Relaxed structures: P63/mmc WSe2(0001) on Cm AlGa3N4(010) [wurtzite (11-20)]

6 cells of WSe2(0001) on 1 of AlGa3N4(010), with [1-100] along [001]; the film is strained by +3.8% and −4.2% in the plane and +0.6% along its normal. The learned potential PET-MAD placed the film on the substrate, for up to three pairs of terminations. DFT then relaxed up to 6 Å on each side of the interface, with the rest of the substrate held and the rest of the film rigid, and the same atoms of each slab alone.

The strained slab of P63/mmc WSe2(0001) alone (48 Se and 24 W atoms), relaxed in r2SCAN+rVV10:
72
Lattice="5.4754 0 0 0.0009 10.2742 0 0 0 38.4" pbc="T T F"
Se 0.899 1.467 7.588
Se 3.638 3.179 7.588
Se 0.9 4.892 7.588
Se 3.638 6.604 7.588
Se 0.9 8.317 7.588
Se 3.638 10.029 7.588
W 4.518 1.467 9.253
W 1.78 3.179 9.253
W 4.518 4.892 9.254
W 1.78 6.604 9.253
W 4.518 8.317 9.254
W 1.781 10.029 9.253
Se 0.9 1.467 10.917
Se 3.637 3.179 10.917
Se 0.9 4.892 10.917
Se 3.637 6.604 10.917
Se 0.901 8.317 10.917
Se 3.638 10.029 10.917
Se 2.82 1.468 14.172
Se 0.083 3.18 14.172
Se 2.821 4.892 14.172
Se 0.083 6.605 14.172
Se 2.821 8.317 14.172
Se 0.083 10.029 14.172
W 4.677 1.468 15.841
W 1.939 3.181 15.841
W 4.677 4.893 15.841
W 1.94 6.606 15.841
W 4.678 8.318 15.841
W 1.94 10.03 15.841
Se 2.821 1.469 17.51
Se 0.084 3.181 17.51
Se 2.821 4.893 17.51
Se 0.084 6.606 17.51
Se 2.822 8.318 17.51
Se 0.084 10.03 17.51
Se 4.678 1.467 20.757
Se 1.94 3.179 20.757
Se 4.678 4.892 20.757
Se 1.941 6.604 20.757
Se 4.678 8.316 20.757
Se 1.941 10.029 20.757
W 2.821 1.467 22.424
W 0.083 3.179 22.424
W 2.821 4.891 22.424
W 0.084 6.604 22.424
W 2.822 8.316 22.424
W 0.084 10.028 22.424
Se 4.676 1.466 24.093
Se 1.938 3.179 24.093
Se 4.676 4.891 24.093
Se 1.938 6.603 24.093
Se 4.676 8.316 24.093
Se 1.939 10.028 24.093
Se 2.787 1.469 27.438
Se 0.049 3.181 27.438
Se 2.787 4.893 27.438
Se 0.049 6.606 27.438
Se 2.787 8.318 27.438
Se 0.05 10.03 27.438
W 4.646 1.47 29.1
W 1.908 3.182 29.1
W 4.646 4.895 29.1
W 1.908 6.607 29.1
W 4.646 8.319 29.1
W 1.909 10.032 29.1
Se 2.788 1.47 30.766
Se 0.05 3.182 30.766
Se 2.788 4.895 30.766
Se 0.051 6.607 30.766
Se 2.788 8.319 30.766
Se 0.051 10.032 30.766
